Relaxed structures from a DFT study of CH4 adsorbed on α-cristobalite SiO2(101) with 4.9 F per nm²

They can include metastable forms and reference structures, such as a clean host or a free molecule. Learned potentials proposed many of the starting structures, and made any amorphous part.

A slab (CF8H12O56Si32), relaxed in r2SCAN+rVV10 with the first 40 atoms held:
109
Lattice="12.8567 0 0 -2.0524 12.6918 0 0 0 25" pbc="T T F"
H 7.08 2.814 5
H 3.353 5.987 5
H -0.375 9.16 5
H 8.755 12.333 5
H 1.73 0.184 5.474
H 10.859 3.357 5.474
H 7.132 6.53 5.474
H 3.405 9.703 5.474
O 5.86 1.102 6.332
O 2.133 4.275 6.332
O 11.262 7.448 6.332
O 7.535 10.621 6.332
Si 6.589 2.542 6.355
Si 2.862 5.715 6.355
Si -0.866 8.888 6.355
Si 8.264 12.061 6.355
Si 2.254 0.294 6.843
O 9.267 0.518 6.773
Si 11.383 3.467 6.843
O 5.539 3.691 6.773
Si 7.656 6.64 6.843
O 1.812 6.864 6.773
Si 3.929 9.813 6.843
O 10.941 10.037 6.773
O 0 2.816 6.898
O 9.129 5.989 6.898
O 5.402 9.162 6.898
O 1.675 12.335 6.898
Si 5.232 0.017 7.345
O 2.383 1.84 7.29
Si 1.505 3.19 7.345
O 11.512 5.013 7.29
Si 10.634 6.363 7.345
O 7.785 8.186 7.29
Si 6.907 9.536 7.345
O 4.058 11.358 7.29
O 7.806 2.577 7.414
O 4.078 5.75 7.414
O 0.351 8.923 7.414
O 9.48 12.096 7.414
Si 9.104 1.718 7.845
Si 5.376 4.891 7.845
Si 1.649 8.064 7.845
Si 10.778 11.238 7.845
O 10.408 2.673 7.866
O 6.68 5.846 7.865
O 2.953 9.019 7.865
O -0.774 12.192 7.865
O 5.266 0.646 8.834
O 1.535 3.817 8.834
O 10.664 6.994 8.833
O 6.937 10.165 8.833
O 8.901 1.125 9.33
O 5.175 4.296 9.33
O 1.448 7.469 9.33
O 10.575 10.647 9.332
Si 4.713 0.366 10.323
O 0.25 2.094 10.316
Si 0.983 3.533 10.323
O 9.371 5.273 10.306
Si 10.11 6.71 10.321
O 5.645 8.451 10.318
Si 6.388 9.886 10.324
O 1.923 11.621 10.314
O 3.667 1.521 10.736
O -0.065 4.687 10.737
O 9.059 7.858 10.739
O 5.344 11.042 10.74
Si 9.514 1.278 10.819
Si 5.786 4.447 10.82
Si 2.058 7.618 10.82
Si -1.668 10.789 10.822
O 10.984 0.618 10.882
O 7.256 3.787 10.886
O 3.53 6.96 10.886
O -0.194 10.136 10.877
O 9.659 2.83 11.238
O 5.93 6 11.238
O 2.202 9.171 11.24
Si 12.491 0.987 11.312
Si 8.764 4.163 11.303
Si 5.037 7.335 11.307
Si 1.312 10.507 11.304
O -1.533 12.339 11.256
O 5.925 0.403 11.387
O 2.198 3.576 11.384
O 11.325 6.745 11.382
O 7.606 9.924 11.381
O 8.53 0.506 11.83
Si 3.503 2.728 11.797
O 4.804 3.672 11.832
Si -0.227 5.897 11.795
O 1.075 6.84 11.829
Si 8.905 9.068 11.799
O 10.218 9.993 11.827
Si 5.18 12.25 11.799
F 12.526 1.572 12.77
F 8.801 4.738 12.765
F 5.072 7.902 12.773
F 1.344 11.077 12.768
F 3.297 2.142 13.234
F -0.433 5.315 13.234
F 8.692 8.485 13.237
F 4.979 11.666 13.239
H 8.409 11.875 13.291
H 9.859 11.732 14.315
C 8.777 11.847 14.315
H 10.564 0.085 14.813
H 8.321 11.008 14.837

A slab (CF8H12O56Si32), relaxed in r2SCAN+rVV10 with the first 40 atoms held:
109
Lattice="12.8567 0 0 -2.0524 12.6918 0 0 0 25" pbc="T T F"
H 7.08 2.814 5
H 3.353 5.987 5
H -0.375 9.16 5
H 8.755 12.333 5
H 1.73 0.184 5.474
H 10.859 3.357 5.474
H 7.132 6.53 5.474
H 3.405 9.703 5.474
O 5.86 1.102 6.332
O 2.133 4.275 6.332
O 11.262 7.448 6.332
O 7.535 10.621 6.332
Si 6.589 2.542 6.355
Si 2.862 5.715 6.355
Si -0.866 8.888 6.355
Si 8.264 12.061 6.355
Si 2.254 0.294 6.843
O 9.267 0.518 6.773
Si 11.383 3.467 6.843
O 5.539 3.691 6.773
Si 7.656 6.64 6.843
O 1.812 6.864 6.773
Si 3.929 9.813 6.843
O 10.941 10.037 6.773
O 0 2.816 6.898
O 9.129 5.989 6.898
O 5.402 9.162 6.898
O 1.675 12.335 6.898
Si 5.232 0.017 7.345
O 2.383 1.84 7.29
Si 1.505 3.19 7.345
O 11.512 5.013 7.29
Si 10.634 6.363 7.345
O 7.785 8.186 7.29
Si 6.907 9.536 7.345
O 4.058 11.358 7.29
O 7.806 2.577 7.414
O 4.078 5.75 7.414
O 0.351 8.923 7.414
O 9.48 12.096 7.414
Si 9.104 1.718 7.844
Si 5.376 4.891 7.845
Si 1.649 8.064 7.845
Si 10.778 11.238 7.845
O 10.408 2.673 7.866
O 6.68 5.846 7.865
O 2.953 9.019 7.865
O -0.774 12.192 7.865
O 5.266 0.646 8.834
O 1.535 3.816 8.835
O 10.664 6.995 8.832
O 6.937 10.166 8.833
O 8.901 1.125 9.329
O 5.175 4.296 9.33
O 1.449 7.469 9.33
O 10.576 10.645 9.331
Si 4.713 0.367 10.323
O 0.25 2.096 10.321
Si 0.985 3.535 10.325
O 9.373 5.273 10.306
Si 10.111 6.71 10.321
O 5.644 8.452 10.317
Si 6.388 9.886 10.323
O 1.921 11.622 10.313
O 3.667 1.523 10.735
O -0.063 4.69 10.738
O 9.059 7.858 10.74
O 5.345 11.043 10.741
Si 9.514 1.278 10.818
Si 5.787 4.448 10.82
Si 2.059 7.619 10.82
Si -1.667 10.788 10.82
O 10.984 0.617 10.879
O 7.258 3.787 10.885
O 3.531 6.96 10.886
O -0.193 10.135 10.878
O 9.661 2.83 11.237
O 5.931 6.001 11.237
O 2.204 9.172 11.238
Si 12.49 0.986 11.313
Si 8.766 4.164 11.303
Si 5.038 7.335 11.306
Si 1.313 10.508 11.303
O -1.532 12.338 11.252
O 5.924 0.402 11.388
O 2.2 3.578 11.384
O 11.326 6.746 11.382
O 7.606 9.922 11.38
O 8.528 0.509 11.83
Si 3.505 2.729 11.797
O 4.806 3.673 11.832
Si -0.225 5.899 11.796
O 1.076 6.843 11.83
Si 8.905 9.068 11.799
O 10.218 9.994 11.827
Si 5.18 12.25 11.8
F 12.521 1.562 12.774
F 8.803 4.738 12.765
F 5.074 7.903 12.772
F 1.345 11.077 12.768
F 3.298 2.143 13.234
F -0.432 5.317 13.235
F 8.694 8.487 13.238
F 4.98 11.666 13.24
H 8.493 11.882 13.201
C 8.596 11.824 14.284
H 9.601 11.495 14.54
H 10.467 0.116 14.711
H 7.867 11.116 14.673

A slab (CF8H12O56Si32), relaxed in r2SCAN+rVV10 with the first 40 atoms held:
109
Lattice="12.8567 0 0 -2.0524 12.6918 0 0 0 25" pbc="T T F"
H 7.08 2.814 5
H 3.353 5.987 5
H -0.375 9.16 5
H 8.755 12.333 5
H 1.73 0.184 5.474
H 10.859 3.357 5.474
H 7.132 6.53 5.474
H 3.405 9.703 5.474
O 5.86 1.102 6.332
O 2.133 4.275 6.332
O 11.262 7.448 6.332
O 7.535 10.621 6.332
Si 6.589 2.542 6.355
Si 2.862 5.715 6.355
Si -0.866 8.888 6.355
Si 8.264 12.061 6.355
Si 2.254 0.294 6.843
O 9.267 0.518 6.773
Si 11.383 3.467 6.843
O 5.539 3.691 6.773
Si 7.656 6.64 6.843
O 1.812 6.864 6.773
Si 3.929 9.813 6.843
O 10.941 10.037 6.773
O 0 2.816 6.898
O 9.129 5.989 6.898
O 5.402 9.162 6.898
O 1.675 12.335 6.898
Si 5.232 0.017 7.345
O 2.383 1.84 7.29
Si 1.505 3.19 7.345
O 11.512 5.013 7.29
Si 10.634 6.363 7.345
O 7.785 8.186 7.29
Si 6.907 9.536 7.345
O 4.058 11.358 7.29
O 7.806 2.577 7.414
O 4.078 5.75 7.414
O 0.351 8.923 7.414
O 9.48 12.096 7.414
Si 9.104 1.718 7.845
Si 5.376 4.892 7.845
Si 1.649 8.064 7.845
Si 10.778 11.237 7.845
O 10.408 2.673 7.866
O 6.68 5.846 7.865
O 2.953 9.019 7.865
O -0.775 12.192 7.865
O 5.262 0.647 8.833
O 1.539 3.819 8.834
O 10.665 6.99 8.834
O 6.937 10.168 8.833
O 8.902 1.126 9.331
O 5.173 4.3 9.33
O 1.448 7.47 9.33
O 10.577 10.642 9.33
Si 4.712 0.368 10.323
O 0.245 2.104 10.313
Si 0.985 3.54 10.323
O 9.378 5.271 10.319
Si 10.113 6.71 10.324
O 5.645 8.447 10.307
Si 6.383 9.884 10.321
O 1.915 11.626 10.316
O 3.67 1.525 10.739
O -0.061 4.697 10.735
O 9.066 7.864 10.737
O 5.333 11.033 10.74
Si 9.514 1.27 10.821
Si 5.786 4.452 10.819
Si 2.059 7.621 10.82
Si -1.669 10.793 10.82
O 10.988 0.617 10.881
O 7.256 3.792 10.88
O 3.53 6.961 10.886
O -0.198 10.133 10.887
O 5.933 6.005 11.238
O 2.203 9.175 11.236
O -1.523 12.346 11.238
Si 12.494 0.99 11.304
O 9.649 2.822 11.25
Si 8.763 4.161 11.311
Si 5.038 7.338 11.303
Si 1.31 10.509 11.306
O 5.929 0.403 11.38
O 2.196 3.576 11.388
O 11.329 6.752 11.384
O 7.598 9.92 11.382
O 8.541 0.479 11.828
Si 3.505 2.733 11.799
O 4.799 3.684 11.83
Si -0.224 5.903 11.796
O 1.078 6.847 11.832
Si 8.903 9.073 11.796
O 10.204 10.018 11.83
Si 5.177 12.243 11.8
F 12.529 1.559 12.769
F 8.796 4.738 12.773
F 5.075 7.912 12.766
F 1.346 11.077 12.771
F 3.303 2.147 13.238
H 6.88 2.342 13.191
F -0.43 5.316 13.234
F 8.697 8.489 13.234
F 4.966 11.662 13.239
C 6.83 2.331 14.278
H 5.95 1.77 14.587
H 6.758 3.353 14.642
H 7.725 1.861 14.68

A slab (CF8H12O56Si32), relaxed in r2SCAN+rVV10 with the first 40 atoms held:
109
Lattice="12.8567 0 0 -2.0524 12.6918 0 0 0 25" pbc="T T F"
H 7.08 2.814 5
H 3.353 5.987 5
H -0.375 9.16 5
H 8.755 12.333 5
H 1.73 0.184 5.474
H 10.859 3.357 5.474
H 7.132 6.53 5.474
H 3.405 9.703 5.474
O 5.86 1.102 6.332
O 2.133 4.275 6.332
O 11.262 7.448 6.332
O 7.535 10.621 6.332
Si 6.589 2.542 6.355
Si 2.862 5.715 6.355
Si -0.866 8.888 6.355
Si 8.264 12.061 6.355
Si 2.254 0.294 6.843
O 9.267 0.518 6.773
Si 11.383 3.467 6.843
O 5.539 3.691 6.773
Si 7.656 6.64 6.843
O 1.812 6.864 6.773
Si 3.929 9.813 6.843
O 10.941 10.037 6.773
O 0 2.816 6.898
O 9.129 5.989 6.898
O 5.402 9.162 6.898
O 1.675 12.335 6.898
Si 5.232 0.017 7.345
O 2.383 1.84 7.29
Si 1.505 3.19 7.345
O 11.512 5.013 7.29
Si 10.634 6.363 7.345
O 7.785 8.186 7.29
Si 6.907 9.536 7.345
O 4.058 11.358 7.29
O 7.806 2.577 7.414
O 4.078 5.75 7.414
O 0.351 8.923 7.414
O 9.48 12.096 7.414
Si 9.104 1.718 7.845
Si 5.376 4.892 7.845
Si 1.649 8.064 7.845
Si 10.778 11.237 7.845
O 10.408 2.673 7.866
O 6.68 5.846 7.865
O 2.953 9.019 7.865
O -0.774 12.192 7.865
O 5.262 0.647 8.833
O 1.538 3.819 8.833
O 10.664 6.99 8.834
O 6.938 10.167 8.833
O 8.901 1.126 9.331
O 5.175 4.298 9.33
O 1.448 7.47 9.33
O 10.577 10.642 9.329
Si 4.711 0.368 10.323
O 0.244 2.104 10.312
Si 0.984 3.54 10.322
O 9.375 5.271 10.315
Si 10.111 6.709 10.323
O 5.644 8.448 10.307
Si 6.383 9.884 10.32
O 1.914 11.626 10.316
O 3.669 1.526 10.739
O -0.062 4.696 10.734
O 9.065 7.864 10.736
O 5.333 11.034 10.737
Si 9.513 1.271 10.821
Si 5.785 4.452 10.82
Si 2.058 7.622 10.82
Si -1.67 10.793 10.82
O 10.987 0.617 10.881
O 7.255 3.791 10.886
O 3.529 6.961 10.887
O -0.199 10.133 10.887
O 9.649 2.822 11.249
O 5.931 6.005 11.238
O 2.203 9.175 11.236
O -1.524 12.346 11.237
Si 12.494 0.99 11.304
Si 8.763 4.161 11.311
Si 5.037 7.338 11.303
Si 1.309 10.509 11.306
O 5.929 0.403 11.38
O 2.195 3.576 11.387
O 11.326 6.75 11.384
O 7.597 9.92 11.382
O 8.54 0.48 11.828
Si 3.503 2.732 11.799
O 4.798 3.683 11.831
Si -0.225 5.902 11.796
O 1.075 6.847 11.832
Si 8.902 9.073 11.795
O 10.203 10.017 11.83
Si 5.177 12.243 11.798
F 12.529 1.56 12.768
F 8.802 4.741 12.771
F 5.075 7.913 12.766
F 1.345 11.077 12.772
F 3.3 2.147 13.238
H 6.789 2.306 13.234
F -0.431 5.315 13.233
F 8.697 8.489 13.233
F 4.965 11.658 13.236
C 6.853 2.289 14.32
H 7.602 1.565 14.633
H 5.883 2.012 14.727
H 7.135 3.278 14.677
